Relaxed crystal structures

Nb3C2O2 (R-3m), relaxed in r2SCAN:
{"group": "R-3m", "cell": {"a": 3.155, "c": 28.559}, "sites": [["Nb", "3a", 0, 0, 0], ["C", "6c", 0, 0, 0.3795], ["Nb", "6c", 0, 0, 0.2444], ["O", "6c", 0, 0, 0.1249]]}

NbMo2C2O2 (P-3m1), relaxed in r2SCAN:
{"group": "P-3m1", "cell": {"a": 2.955, "c": 10.418}, "sites": [["Nb", "1a", 0, 0, 0], ["C", "2d", "1/3", "2/3", 0.1357], ["Mo", "2d", "2/3", "1/3", 0.2592], ["O", "2d", "1/3", "2/3", 0.3732]]}

Nb3C2O2 (P-3m1), relaxed in r2SCAN:
{"group": "P-3m1", "cell": {"a": 3.079, "c": 10.089}, "sites": [["Nb", "1a", 0, 0, 0], ["C", "2d", "1/3", "2/3", 0.1288], ["Nb", "2d", "2/3", "1/3", 0.263], ["O", "2d", "1/3", "2/3", 0.3745]]}

Nb2W7C8O2 (R3m), relaxed in r2SCAN:
{"group": "R3m", "cell": {"a": 2.941, "c": 82.596}, "sites": [["W", "3a", 0, 0, 0], ["W", "3a", 0, 0, 0.0342], ["W", "3a", 0, 0, 0.9658], ["W", "3a", 0, 0, 0.0685], ["W", "3a", 0, 0, 0.9315], ["W", "3a", 0, 0, 0.1027], ["W", "3a", 0, 0, 0.8973], ["C", "3a", 0, 0, 0.3505], ["C", "3a", 0, 0, 0.3162], ["C", "3a", 0, 0, 0.3847], ["C", "3a", 0, 0, 0.282], ["C", "3a", 0, 0, 0.4188], ["C", "3a", 0, 0, 0.2479], ["C", "3a", 0, 0, 0.452], ["C", "3a", 0, 0, 0.2147], ["Nb", "3a", 0, 0, 0.8027], ["Nb", "3a", 0, 0, 0.5307], ["O", "3a", 0, 0, 0.4835], ["O", "3a", 0, 0, 0.1831]]}

Nb2W5C4O2N2 (P63/mmc), relaxed in r2SCAN:
{"group": "P6_3/mmc", "cell": {"a": 2.923, "c": 43.933}, "sites": [["W", "2b", 0, 0, 0.25], ["W", "4e", 0, 0, 0.1857], ["W", "4e", 0, 0, 0.1217], ["C", "4f", "1/3", "2/3", 0.2177], ["C", "4f", "1/3", "2/3", 0.153], ["N", "4f", "1/3", "2/3", 0.0912], ["Nb", "4f", "2/3", "1/3", 0.0569], ["O", "4f", "1/3", "2/3", 0.0306]]}

Nb2Mo7C6O2N2 (P63/mmc), relaxed in r2SCAN:
{"group": "P6_3/mmc", "cell": {"a": 2.917, "c": 55.225}, "sites": [["Mo", "2d", "2/3", "1/3", 0.25], ["Mo", "4f", "2/3", "1/3", 0.199], ["Mo", "4f", "2/3", "1/3", 0.1481], ["Mo", "4f", "2/3", "1/3", 0.0972], ["C", "4f", "1/3", "2/3", 0.2244], ["C", "4f", "1/3", "2/3", 0.1733], ["C", "4f", "1/3", "2/3", 0.1222], ["N", "4f", "1/3", "2/3", 0.0725], ["Nb", "4f", "2/3", "1/3", 0.0452], ["O", "4f", "1/3", "2/3", 0.0242]]}

Nb20C15O4 (P2/m), relaxed in r2SCAN:
{"group": "P2/m", "cell": {"a": 5.413, "b": 3.131, "c": 28.053, "beta": 93.74}, "sites": [["C", "1e", 0.5, 0.5, 0], ["Nb", "2m", 0.3535, 0, 0.0462], ["Nb", "2n", 0.841, 0.5, 0.0485], ["C", "2m", 0.6933, 0, 0.0907], ["C", "2n", 0.1964, 0.5, 0.0931], ["Nb", "2m", 0.0483, 0, 0.136], ["Nb", "2n", 0.536, 0.5, 0.1378], ["C", "2m", 0.3901, 0, 0.1839], ["Nb", "2m", 0.7366, 0, 0.2318], ["Nb", "2n", 0.2447, 0.5, 0.2301], ["C", "2m", 0.0893, 0, 0.2764], ["C", "2n", 0.5892, 0.5, 0.2751], ["Nb", "2m", 0.4362, 0, 0.3232], ["Nb", "2n", 0.9397, 0.5, 0.3244], ["C", "2m", 0.7875, 0, 0.3682], ["C", "2n", 0.2869, 0.5, 0.3681], ["Nb", "2m", 0.1387, 0, 0.4165], ["Nb", "2n", 0.6394, 0.5, 0.4161], ["O", "2m", 0.8189, 0, 0.4554], ["O", "2n", 0.3171, 0.5, 0.4554]]}

Nb2Mo7C6O2N2 (P-3m1), relaxed in r2SCAN:
{"group": "P-3m1", "cell": {"a": 2.918, "c": 55.01}, "sites": [["O", "2d", "1/3", "2/3", 0.0244], ["Nb", "2d", "2/3", "1/3", 0.0456], ["N", "2d", "1/3", "2/3", 0.0717], ["Nb", "2c", 0, 0, 0.0968], ["N", "2d", "1/3", "2/3", 0.1227], ["Mo", "2d", "2/3", "1/3", 0.1476], ["C", "2d", "1/3", "2/3", 0.1724], ["Mo", "2d", "2/3", "1/3", 0.1985], ["C", "2d", "1/3", "2/3", 0.2237], ["Mo", "2d", "2/3", "1/3", 0.2497], ["C", "2d", "1/3", "2/3", 0.275], ["Mo", "2d", "2/3", "1/3", 0.3008], ["C", "2d", "1/3", "2/3", 0.3263], ["Mo", "2d", "2/3", "1/3", 0.352], ["C", "2d", "1/3", "2/3", 0.3775], ["Mo", "2d", "2/3", "1/3", 0.4031], ["C", "2d", "1/3", "2/3", 0.4287], ["Mo", "2d", "2/3", "1/3", 0.4541], ["O", "2d", "1/3", "2/3", 0.4755]]}
